Relaxed structures: Zr6CO2

Films of Zr6CO2 with (10-10) faces were cut to different thicknesses. Each has the bulk's composition, and bare surfaces. Indices refer to the conventional cell of the ordered crystal (P-31m). The in-plane lattice was held at the bulk's, and all atoms relaxed.

The (10-10) surface of Zr6CO2 (P-31m), 4.9 Å film, relaxed in r2SCAN:
9
Lattice="5.6826 0 0 0 5.2299 0 0 0 16.2482" pbc="T T F"
Zr 1.724 1.355 6.636
O 0 2.615 6.595
Zr 3.959 3.875 6.636
C 2.841 0 8.124
Zr 4.689 1.337 8.124
Zr 0.993 3.893 8.124
Zr 1.724 1.355 9.612
Zr 3.959 3.875 9.612
O 0 2.615 9.653

The (10-10) surface of Zr6CO2 (P-31m), 4.9 Å film, relaxed in PBEsol:
9
Lattice="5.626 0 0 0 5.1853 0 0 0 16.2482" pbc="T T F"
O 0 2.593 6.583
Zr 1.72 1.349 6.65
Zr 3.906 3.836 6.65
C 2.813 0 8.124
Zr 4.642 1.33 8.124
Zr 0.984 3.856 8.124
Zr 1.72 1.349 9.598
Zr 3.906 3.836 9.598
O 0 2.593 9.665

The (10-10) surface of Zr6CO2 (P-31m), 9.7 Å film, relaxed in r2SCAN:
18
Lattice="5.6826 0 0 0 5.2299 0 0 0 21.1206" pbc="T T F"
Zr 1.715 1.343 6.578
O 0 2.615 6.618
Zr 3.967 3.887 6.578
C 2.841 0 7.956
Zr 4.694 1.317 8.12
Zr 0.989 3.912 8.12
Zr 1.9 1.29 9.711
Zr 3.783 3.94 9.711
O 0 2.615 9.772
O 2.841 2.615 11.348
Zr 4.741 1.29 11.41
Zr 0.942 3.94 11.41
Zr 1.853 1.317 13
Zr 3.83 3.912 13
C 0 0 13.165
Zr 4.557 1.343 14.542
O 2.841 2.615 14.503
Zr 1.126 3.887 14.542

The (10-10) surface of Zr6CO2 (P-31m), 9.7 Å film, relaxed in PBEsol:
18
Lattice="5.626 0 0 0 5.1853 0 0 0 21.1206" pbc="T T F"
Zr 1.723 1.349 6.621
O 0 2.593 6.622
Zr 3.903 3.836 6.621
C 2.813 0 8.015
Zr 4.648 1.312 8.135
Zr 0.978 3.874 8.135
Zr 1.879 1.29 9.719
Zr 3.747 3.895 9.719
O 0 2.593 9.773
O 2.813 2.593 11.347
Zr 4.692 1.29 11.402
Zr 0.934 3.895 11.402
Zr 1.835 1.312 12.985
Zr 3.791 3.874 12.985
C 0 0 13.105
Zr 4.536 1.349 14.499
O 2.813 2.593 14.498
Zr 1.09 3.836 14.499

The (10-10) surface of Zr6CO2 (P-31m), 14.6 Å film, relaxed in r2SCAN:
27
Lattice="5.6826 0 0 0 5.2299 0 0 0 25.9929" pbc="T T F"
Zr 1.723 1.349 6.563
O 0 2.615 6.6
Zr 3.959 3.881 6.563
C 2.841 0 7.942
Zr 4.702 1.307 8.096
Zr 0.981 3.922 8.096
Zr 1.903 1.301 9.691
O 0 2.615 9.738
Zr 3.78 3.929 9.691
O 2.841 2.615 11.346
Zr 4.74 1.302 11.379
Zr 0.942 3.928 11.379
C 0 0 12.996
Zr 1.874 1.31 12.996
Zr 3.809 3.92 12.996
Zr 4.74 1.302 14.614
O 2.841 2.615 14.647
Zr 0.942 3.928 14.614
Zr 1.903 1.301 16.302
O 0 2.615 16.255
Zr 3.78 3.929 16.302
Zr 4.702 1.307 17.897
Zr 0.981 3.922 17.897
C 2.841 0 18.051
Zr 1.723 1.349 19.43
O 0 2.615 19.393
Zr 3.959 3.881 19.43

The (10-10) surface of Zr6CO2 (P-31m), 14.6 Å film, relaxed in PBEsol:
27
Lattice="5.626 0 0 0 5.1853 0 0 0 25.9929" pbc="T T F"
Zr 1.737 1.36 6.633
O 0 2.593 6.632
Zr 3.889 3.825 6.633
C 2.813 0 8.029
Zr 4.66 1.297 8.132
Zr 0.966 3.889 8.132
Zr 1.884 1.303 9.725
Zr 3.742 3.882 9.725
O 0 2.593 9.766
Zr 4.694 1.296 11.391
O 2.813 2.593 11.369
Zr 0.932 3.89 11.391
C 0 0 12.996
Zr 1.857 1.302 12.996
Zr 3.769 3.883 12.996
Zr 4.694 1.296 14.602
O 2.813 2.593 14.624
Zr 0.932 3.89 14.602
O 0 2.593 16.227
Zr 1.884 1.303 16.268
Zr 3.742 3.882 16.268
Zr 4.66 1.297 17.86
Zr 0.966 3.889 17.86
C 2.813 0 17.964
Zr 1.737 1.36 19.36
O 0 2.593 19.361
Zr 3.889 3.825 19.36

The (10-10) surface of Zr6CO2 (P-31m), 19.5 Å film, relaxed in r2SCAN:
36
Lattice="5.6826 0 0 0 5.2299 0 0 0 30.8652" pbc="T T F"
Zr 1.722 1.349 6.539
Zr 3.96 3.881 6.539
O 0 2.615 6.577
C 2.841 0 7.919
Zr 4.701 1.307 8.073
Zr 0.982 3.923 8.073
Zr 1.904 1.301 9.668
O 0 2.615 9.714
Zr 3.779 3.929 9.668
O 2.841 2.615 11.322
Zr 4.743 1.299 11.355
Zr 0.939 3.931 11.355
C 0 0 12.983
Zr 1.875 1.308 12.967
Zr 3.808 3.922 12.967
Zr 4.744 1.308 14.596
O 2.841 2.615 14.614
Zr 0.939 3.922 14.596
Zr 1.902 1.308 16.269
O 0 2.615 16.251
Zr 3.78 3.922 16.269
C 2.841 0 17.883
Zr 4.716 1.308 17.898
Zr 0.967 3.922 17.898
Zr 1.902 1.299 19.511
O 0 2.615 19.543
Zr 3.781 3.931 19.511
Zr 4.745 1.301 21.197
O 2.841 2.615 21.152
Zr 0.938 3.929 21.197
Zr 1.86 1.307 22.792
Zr 3.823 3.923 22.792
C 0 0 22.947
Zr 4.564 1.349 24.326
O 2.841 2.615 24.289
Zr 1.119 3.881 24.326

The (10-10) surface of Zr6CO2 (P-31m), 19.5 Å film, relaxed in PBEsol:
36
Lattice="5.626 0 0 0 5.1853 0 0 0 30.8652" pbc="T T F"
Zr 1.736 1.36 6.633
O 0 2.593 6.632
Zr 3.89 3.825 6.633
C 2.813 0 8.028
Zr 4.659 1.297 8.134
Zr 0.967 3.889 8.134
Zr 1.884 1.302 9.726
Zr 3.742 3.883 9.726
O 0 2.593 9.766
Zr 4.696 1.293 11.392
O 2.813 2.593 11.368
Zr 0.93 3.893 11.392
C 0 0 13.006
Zr 1.859 1.299 12.991
Zr 3.767 3.886 12.991
Zr 4.694 1.301 14.608
O 2.813 2.593 14.619
Zr 0.932 3.885 14.608
O 0 2.593 16.246
Zr 1.881 1.301 16.257
Zr 3.745 3.885 16.257
C 2.813 0 17.859
Zr 4.672 1.299 17.874
Zr 0.954 3.886 17.874
Zr 1.883 1.293 19.473
O 0 2.593 19.498
Zr 3.743 3.893 19.473
Zr 4.697 1.302 21.139
O 2.813 2.593 21.1
Zr 0.929 3.883 21.139
Zr 1.846 1.297 22.732
Zr 3.78 3.889 22.732
C 0 0 22.838
Zr 4.549 1.36 24.232
O 2.813 2.593 24.233
Zr 1.077 3.825 24.232
